Relaxed structures: amorphous W50B40Co10

A learned potential made each cell by melting and quenching, and DFT then relaxed it at 0 K.

A cell of the glass, with its volume free (40 B, 10 Co and 50 W atoms), relaxed in r2SCAN:
100
Lattice="10.4524 0 0 0 10.4524 0 0 0 10.4524" pbc="T T T"
Co 5.136 6.125 0.034
B 0.622 1.498 0.089
W 9.114 3.031 0.292
Co 8.433 7.187 0.44
B 2.747 8.803 0.404
W 4.769 10.105 0.495
W 2.429 6.291 0.672
W 0.434 8.71 0.702
B 4.365 7.814 0.879
B 8.237 1.191 1.03
B 6.422 7.401 1.051
W 1.314 3.354 1.211
W 10.134 5.664 1.218
W 2.264 0.476 1.304
W 7.115 5.015 1.295
W 7.907 9.478 1.275
W 6.378 2.389 1.447
W 4.136 4.065 1.535
B 4.238 1.531 1.942
W 10.246 1.102 2.146
B 9.696 7.698 2.175
B 1.072 7.054 2.34
Co 2.903 8.209 2.359
B 5.729 0.345 2.528
Co 5.625 8.739 2.524
W 4.908 6.339 2.62
W 9.33 3.921 3.015
W 7.717 7.026 2.998
B 5.927 4.216 3.133
W 7.821 1.04 3.312
B 1.34 10.443 3.282
W 3.7 10.235 3.448
W 2.49 2.268 3.512
W 1.576 4.792 3.505
B 7.351 9.239 3.62
W 9.692 9.371 3.65
B 2.049 7.012 3.794
W 5.232 2.12 3.938
Co 4.073 4.351 3.997
W 10.146 6.705 4.174
B 0.489 3.021 4.35
B 9.434 2.188 4.369
B 3.333 6.059 4.402
B 6.142 8.003 4.353
Co 4.14 7.886 4.595
W 1.758 8.897 4.803
W 7.44 3.581 4.94
B 8.245 5.804 4.937
W 6.048 5.876 5.135
W 5.833 10.14 5.13
W 0.608 0.93 5.219
B 6.901 1.524 5.165
B 3.764 2.954 5.413
W 8.087 8.14 5.585
B 5.253 3.775 5.675
W 8.562 0.368 5.917
W 3.253 0.822 5.912
W 9.847 4.512 5.865
W 1.529 6.22 6.015
B 10.226 9.231 5.969
Co 3.736 5.193 6.165
W 1.767 3.3 6.266
B 3.656 9.014 6.478
B 9.921 7.161 6.64
W 5.695 8.102 6.753
B 3.557 7.212 6.865
B 6.399 4.256 6.971
W 6.583 1.928 7.207
B 8.111 3.649 7.25
B 1.326 1.232 7.303
Co 9.848 2.12 7.302
B 10.438 0.049 7.439
W 1.51 8.453 7.386
B 7.072 9.919 7.395
W 7.914 6.095 7.51
W 4.315 3.219 7.662
B 0.725 4.79 7.711
Co 9.147 8.808 7.77
W 4.775 0.11 7.993
B 2.943 1.531 8.037
W 5.26 5.937 8.024
W 2.604 5.689 8.45
Co 9.526 4.246 8.546
B 8.359 2.423 8.63
W 1.316 2.844 8.931
W 10.37 6.758 8.979
W 3.943 8.144 9.055
W 6.857 8.533 9.239
W 2.012 10.386 9.2
W 6.626 3.946 9.353
B 1.799 7.915 9.537
W 9.471 0.373 9.568
B 4.337 4.447 9.608
W 6.874 1.006 9.657
B 6.998 6.263 9.718
B 9.119 8.651 9.773
B 0.939 4.845 9.912
B 8.533 5.376 9.87
W 3.951 2.076 10.091
B 2.706 4.16 10.143

A cell of the glass, with its volume free (40 B, 10 Co and 50 W atoms), relaxed in r2SCAN:
100
Lattice="10.4471 0 0 0 10.4471 0 0 0 10.4471" pbc="T T T"
B 3.483 7.135 0.018
W 1.624 5.853 0.099
B 6.303 6.287 0.143
B 0.384 9.516 0.138
Co 7.896 9.975 0.067
W 4.395 4.927 0.236
W 9.989 1.164 0.365
B 8.328 2.931 0.386
W 3.729 2.009 0.62
B 7.639 1.387 0.752
B 2.11 3.779 0.947
W 8.041 5.08 1.139
W 9.85 7.762 1.225
W 2.1 8.584 1.276
W 7.21 8.003 1.376
Co 1.806 0.785 1.582
B 3.295 6.66 1.639
W 4.665 8.46 1.554
W 6.091 3.024 1.694
B 0.239 9.834 1.84
W 5.993 0.246 2.081
W 0.08 5.037 2.137
B 3.556 10.335 2.052
B 3.731 3.511 2.193
B 1.51 6.724 2.289
W 5.493 5.998 2.351
W 8.769 2.307 2.533
B 0.096 0.986 2.645
Co 2.737 5.115 2.612
W 8.828 9.684 3.141
W 1.484 2.899 3.25
W 3.847 1.596 3.376
B 7.004 4.468 3.406
W 8.251 6.536 3.513
B 4.194 9.727 3.669
W 3.236 7.431 3.826
W 1.583 10.028 3.786
W 0.407 7.592 4.031
W 6.089 8.452 4.088
B 6.841 0.136 4.17
W 4.54 4.251 4.215
B 8.178 1.219 4.344
W 6.421 2.358 4.315
W 9.363 4.042 4.26
B 6.234 6.085 4.413
B 2.674 5.408 4.754
B 8.74 8.244 4.884
W 10.276 1.334 4.958
B 10.05 9.425 5.074
B 0.938 4.834 5.214
B 0.966 3.122 5.442
B 2.245 8.548 5.425
B 3.092 10.048 5.446
Co 2.408 1.527 5.539
B 4.245 2.412 5.49
W 5.106 0.285 5.712
W 7.256 4.686 5.756
Co 9.665 5.977 5.819
W 4.593 6.304 5.92
W 8.081 10.193 6.038
Co 8.137 2.29 6.239
B 5.44 8.57 6.246
W 7.236 7.258 6.28
W 1.658 6.701 6.377
W 2.762 3.953 6.558
W 1.118 9.96 6.724
W 9.684 8.088 6.96
B 9.682 1.098 7.092
W 5.668 3.023 7.095
W 9.947 3.8 7.063
B 6.604 1.063 7.325
W 3.587 8.898 7.44
B 8.455 5.71 7.513
B 5.372 7.513 7.621
B 7.755 3.906 7.82
W 3.773 1.349 7.978
W 1.061 1.955 8.065
B 1.389 4.786 8.244
W 6.646 9.46 8.171
B 4.315 4.322 8.275
W 6.245 5.616 8.371
Co 10.278 5.955 8.386
W 3.386 6.258 8.379
W 8.279 1.789 8.707
W 9.66 9.944 8.746
W 1.17 8.054 9.051
B 8.542 5.027 9.185
Co 2.629 3.638 9.304
W 8.13 7.373 9.338
B 4.479 9.929 9.301
B 4.787 3.057 9.351
W 2.095 0.086 9.533
Co 5.284 7.769 9.607
W 5.93 1.2 9.743
Co 6.808 3.653 9.69
B 3.358 8.664 9.739
W 10.366 3.726 9.993
B 9.743 5.954 10.328
B 1.541 2.201 10.437
B 5.937 9.542 10.444

A cell of the glass, with its volume free (40 B, 10 Co and 50 W atoms), relaxed in r2SCAN:
100
Lattice="10.4605 0 0 0 10.4605 0 0 0 10.4605" pbc="T T T"
B 10.335 9.362 0.061
B 8.171 1.334 0.249
B 9.29 7.967 0.31
W 4.503 0.616 0.382
B 6.006 9.383 0.397
Co 1.344 4.915 0.535
W 1.951 2.24 0.59
W 6.293 2.533 0.641
W 1.11 7.367 0.578
W 3.844 4.151 0.73
B 3.059 6.313 0.653
W 9.245 5.812 1.006
W 1.837 9.995 1.013
W 7.287 7.917 1.428
B 7.848 4.052 1.606
W 9.66 0.536 1.839
B 7.575 0.968 1.845
W 10.005 3.273 1.819
B 3.033 7.756 1.847
W 4.927 6.531 1.896
B 7.182 5.778 2.214
B 6.008 0.977 2.429
W 9.929 8.464 2.415
B 1.351 1.201 2.629
W 4.858 9.3 2.645
B 1.578 7.879 2.732
W 3.672 1.358 2.754
B 3.752 4.71 2.802
W 1.893 3.56 2.93
W 5.918 3.972 2.858
B 8.489 6.809 2.952
W 7.446 9.721 3.401
Co 1.972 9.759 3.417
W 0.49 5.897 3.457
B 10.406 1.8 3.588
W 8.133 2.115 3.817
W 8.451 4.812 3.798
B 4.522 5.587 4.006
B 10.3 3.544 4.069
B 2.676 5.316 4.209
W 6.359 6.938 4.22
W 3.275 7.557 4.197
B 0.76 8.108 4.418
B 3.653 10.196 4.468
W 3.983 3.297 4.639
W 10.119 10.213 4.608
W 5.709 1.197 4.662
Co 8.952 7.595 4.705
W 1.799 1.453 4.903
Co 6.572 3.759 5.533
B 7.817 5.881 5.646
W 1.459 4.002 5.679
W 5.241 9.01 5.683
W 9.483 2.59 6.041
Co 9.75 5.554 5.972
W 2.043 9.275 6.005
W 7.934 10.173 6.003
B 7.328 1.95 6.106
W 4.051 5.419 6.192
W 1.532 6.581 6.334
B 6.289 5.845 6.372
B 3.62 7.497 6.543
W 3.842 0.844 6.556
B 5.007 2.861 6.602
Co 7.308 7.704 6.612
B 6.095 0.643 6.852
B 3.318 3.229 6.88
W 9.889 8.16 6.912
B 2.007 2.052 7.043
W 0.228 0.583 7.189
B 10.291 4.271 7.307
B 6.564 3.023 7.421
W 7.845 4.972 7.747
Co 3.644 8.865 7.852
B 8.311 9.165 7.986
W 5.385 6.834 8.12
W 7.963 1.38 8.31
B 9.708 3.141 8.442
W 6.209 9.428 8.435
W 1.783 3.731 8.506
Co 5.376 1.641 8.593
W 4.777 4.175 8.596
W 1.297 8.677 8.746
B 9.791 9.622 8.749
B 4.332 10.391 8.71
W 2.439 0.729 8.842
W 10.384 5.886 8.819
W 2.723 6.278 8.84
B 6.842 3.391 9.057
W 8.003 7.231 9.127
B 3.687 2.554 9.623
W 10.25 1.233 9.791
B 6.639 0.51 10.068
Co 8.547 3.422 10.095
B 0.125 3.557 10.084
B 4.571 6.16 10.112
Co 8.316 9.72 10.094
B 5.916 7.557 10.178
W 3.859 8.499 10.278
W 6.623 5.274 10.454

A cell of the glass, with its volume free (40 B, 10 Co and 50 W atoms), relaxed in r2SCAN:
100
Lattice="10.4416 0 0 0 10.4416 0 0 0 10.4416" pbc="T T T"
B 4.858 4.447 0.179
Co 6.866 5.062 0.378
B 3.498 5.489 0.403
B 3.318 9.225 0.374
W 10.272 6.607 0.46
W 10.281 2.242 1.007
W 4.961 0.441 1.137
B 3.995 2.488 1.093
B 9.823 10.335 1.064
Co 7.875 0.819 1.217
W 5.191 6.527 1.328
B 7.66 6.656 1.305
B 1.002 0.331 1.548
W 6.336 2.995 1.473
W 1.346 4.601 1.629
W 2.548 7.129 1.719
B 4.394 8.612 1.722
W 6.623 8.85 1.712
W 8.959 4.593 1.785
B 8.701 9.54 2.222
W 2.161 2.157 2.497
W 0.32 8.66 2.52
W 3.941 4.323 2.567
W 2.692 9.816 2.587
B 4.521 2.147 2.686
B 7.936 2.176 2.818
Co 0.282 6.302 3.05
B 0.053 3.261 3.119
W 8.459 7.332 3.222
B 4.998 9.868 3.175
W 9.924 0.859 3.265
W 6.571 5.213 3.306
B 4.299 6.35 3.32
W 7.288 10.386 3.803
Co 6.104 2.418 3.883
W 5.622 7.861 4.138
B 9.363 9.247 4.232
B 2.189 0.825 4.294
W 1.635 4.659 4.331
W 2.505 7.369 4.371
W 9.15 4.691 4.486
B 5.362 0.749 4.813
Co 8.362 2.169 4.815
W 3.624 2.451 4.83
B 7.962 8.529 5.072
W 3.781 9.736 5.102
W 0.629 2.294 5.237
W 4.361 5.296 5.246
W 0.995 9.673 5.171
B 6.78 1.302 5.65
W 10.285 6.995 5.593
W 6.639 3.879 5.782
W 7.167 6.527 5.885
W 8.989 0.116 6.145
B 2.433 0.866 6.069
B 2.257 6.011 6.249
B 9.107 3.238 6.298
B 2.662 4.082 6.252
B 1.824 8.039 6.44
W 6.446 9.569 6.436
B 4.26 3.421 6.672
B 8.555 4.901 6.692
B 8.432 8.238 6.803
B 0.813 0.649 6.946
W 0.477 4.595 6.866
W 4.099 7.553 6.851
W 4.767 1.119 7.077
B 5.447 5.859 7.278
B 5.637 3.184 7.599
Co 10.119 2.211 7.653
W 7.494 1.951 7.763
W 2.293 2.391 7.809
W 10.428 8.978 7.778
W 2.649 9.75 7.823
B 4.867 9.3 8.138
B 9 3.966 8.218
W 3.483 5.013 8.167
W 9.142 6.433 8.2
B 8.224 9.337 8.166
W 1.399 6.848 8.265
W 6.563 7.652 8.31
W 6.885 4.77 8.491
B 0.956 0.473 8.733
B 4.323 0.157 9.243
W 6.572 10.339 9.279
W 9.281 0.569 9.398
B 0.692 2.033 9.439
W 4.945 2.427 9.446
W 0.475 4.226 9.469
Co 3.297 7.319 9.666
B 8.767 5.054 9.918
B 6.988 1.816 10.13
Co 8.445 3.086 10.066
B 1.963 5.78 10.169
Co 5.092 8.623 10.167
Co 2.885 3.645 10.326
W 1.154 9.077 10.345
W 2.506 0.947 10.378
B 6.771 7.286 10.403
W 8.649 8.572 10.424

A cell of the glass, with its volume free (40 B, 10 Co and 50 W atoms), relaxed in r2SCAN:
100
Lattice="10.4771 0 0 0 10.4771 0 0 0 10.4771" pbc="T T T"
B 5.378 4.45 0.043
B 0.995 5.343 0.078
B 3.584 7.138 0.11
Co 5.032 10.424 0.305
B 6.965 5.324 0.392
W 9.259 4.532 0.481
B 2.091 8.027 0.521
B 7.798 8.422 0.541
W 4.378 2.543 0.742
W 2.695 0.415 1.034
B 8.485 2.174 1.042
W 10.418 7.071 0.987
W 1.587 3.342 1.059
W 10.384 0.844 1.192
Co 6.476 1.615 1.598
W 5.066 5.94 1.633
W 3.98 8.542 1.835
W 2.308 6.128 1.916
W 9.214 9.192 1.934
B 9.757 2.936 1.977
W 7.758 6.639 2.035
B 3.419 4.149 2.107
Co 1.365 9.049 2.091
W 6.497 9.42 2.233
B 4.708 0.372 2.301
W 7.565 3.834 2.457
Co 5.156 3.575 2.952
B 1.28 0.427 3.106
W 10.358 5.033 3.144
Co 0.721 2.371 3.153
B 0.771 7.22 3.261
B 9.562 7.184 3.329
W 3.216 1.622 3.532
B 6.227 5.315 3.535
B 8.074 10.346 3.568
W 6.156 1.335 3.889
W 8.808 2.025 3.906
W 5.763 7.486 4.029
Co 8.116 8.321 3.998
W 2.724 7.949 4.124
B 1.664 5.998 4.249
W 0.068 9.19 4.272
B 2.299 10.181 4.38
W 4.083 5.514 4.537
W 2.164 3.861 4.629
W 4.57 9.801 4.569
B 4.466 3.007 4.671
B 10.465 3.44 4.829
W 8.265 5.68 4.764
W 0.915 1.31 5.388
W 6.462 3.9 5.388
B 9.112 7.6 5.612
B 7.373 1.848 5.679
B 7.283 7.49 5.666
B 3.032 0.575 5.814
B 2.225 6.629 5.822
W 7.805 10.06 5.882
B 10.101 10.145 6.032
B 6.003 8.667 6.084
B 4.297 3.724 6.232
W 0.136 5.66 6.28
W 5.096 1.495 6.37
B 0.897 3.501 6.431
W 9.156 2.93 6.524
W 1.96 9.185 6.474
B 5.135 5.247 6.652
B 6.806 5.803 6.71
W 4.126 7.679 6.792
Co 10.172 8.356 7.023
W 2.645 2.34 7.173
B 3.755 10.283 7.248
W 2.953 5.189 7.308
B 0.437 2.074 7.531
Co 9.764 0.354 7.678
W 7.462 7.846 7.767
W 7.272 1.657 7.88
W 8.407 4.876 8.041
B 9.538 6.87 8.161
W 5.764 9.877 8.231
B 8.02 10.022 8.2
W 4.886 3.3 8.467
B 0.962 9.317 8.533
W 0.83 4.018 8.692
W 5.818 5.802 8.789
W 1.363 7.074 8.846
B 3.75 6.864 8.853
Co 3.841 1.075 9.008
W 1.315 0.933 9.257
W 3.213 9.124 9.257
W 9.475 2.232 9.393
B 2.734 2.763 9.516
B 10.089 5.879 9.459
W 9.474 8.924 9.487
B 5.755 1.395 9.647
Co 8.211 6.696 9.925
W 3.26 4.951 10.008
W 7.052 3.187 10.064
W 5.836 8.027 10.231
W 7.657 0.231 10.387
B 1.029 9.362 10.466

A cell of the glass, with its volume free (40 B, 10 Co and 50 W atoms), relaxed in r2SCAN:
100
Lattice="10.4672 0 0 0 10.4672 0 0 0 10.4672" pbc="T T T"
B 6.9 1.501 0.236
B 8.353 2.546 0.158
B 7.394 6.715 0.152
W 2.597 3.401 0.321
W 1.035 9.46 0.45
W 4.767 10.111 0.523
W 9.057 0.364 0.645
W 3.647 5.799 0.57
B 0.837 1.438 0.876
B 4.145 1.824 0.851
W 5.64 3.59 1.041
B 7.875 4.21 1.137
Co 3.079 8.29 1.128
B 6.897 0.155 1.339
W 9.965 3.393 1.398
W 0.905 6.756 1.588
W 7.216 8.524 1.606
B 4.937 8.071 1.889
B 9.783 8.797 1.918
W 2.759 0.473 2.018
W 6.003 6.054 1.999
W 8.77 6.316 2.059
B 2.281 4.775 2.262
W 7.396 2.007 2.484
Co 1.552 2.813 2.554
B 4.131 4.598 2.566
Co 5.53 10.259 2.841
W 0.107 0.484 2.898
B 3.786 8.956 2.979
W 4.248 2.375 3.151
W 3.358 6.634 3.16
W 1.508 8.729 3.328
W 0.315 4.925 3.438
W 8.127 10.116 3.489
W 7.966 4.23 3.609
B 10.188 7.216 3.586
B 8.354 7.845 3.759
B 7.249 6.383 3.92
B 2.021 1.567 3.962
W 5.656 8.006 4.139
B 5.835 1.233 4.257
B 6.274 2.911 4.277
W 9.817 2.489 4.544
W 5.428 5.066 4.511
W 2.675 4.093 4.582
W 3.755 0.053 4.683
B 6.153 10.091 4.857
Co 9.914 8.677 5.002
W 1.189 6.485 5.302
Co 3.341 8.034 5.251
B 2.841 2 5.401
B 3.435 6.01 5.45
W 8.899 5.995 5.523
W 1.035 0.324 5.606
B 0.354 4.355 5.595
B 6.737 6.575 5.71
W 7.446 1.218 5.827
B 1.345 8.649 5.769
W 7.644 8.699 5.993
W 4.95 2.689 6.091
B 4.343 4.755 6.411
B 2.684 9.409 6.57
W 8.879 3.426 6.745
B 9.218 10.087 6.697
W 1.289 2.843 6.829
W 5.15 9.44 6.785
Co 6.678 4.867 6.853
W 4.847 6.874 6.95
B 9.918 1.284 7.084
Co 2.599 5.201 7.238
W 3.288 0.914 7.307
Co 2.136 7.61 7.321
B 6.663 2.774 7.417
W 10.006 7.565 7.438
B 5.964 0.956 7.601
Co 0.167 5.08 7.577
B 8.618 5.448 7.754
B 1.113 0.887 7.919
B 8.458 9.092 8.119
W 7.233 7.098 8.244
B 3.122 3.044 8.443
W 8.062 1.511 8.619
Co 10.093 10.198 8.589
B 1.642 4.013 8.707
W 4.713 4.735 8.78
B 3.465 6.628 8.791
B 4.78 10.463 8.752
B 0.848 8.59 8.866
W 3.125 8.924 9
W 7.322 4.062 9.229
W 5.132 2.11 9.299
W 0.028 2.307 9.334
W 1.364 6.484 9.462
W 6.863 9.872 9.477
W 2.566 0.99 9.77
W 9.316 5.553 9.887
W 5.274 7.617 10.003
B 0.661 4.358 10.131
W 9.25 8.182 10.142
B 5.991 5.536 10.345
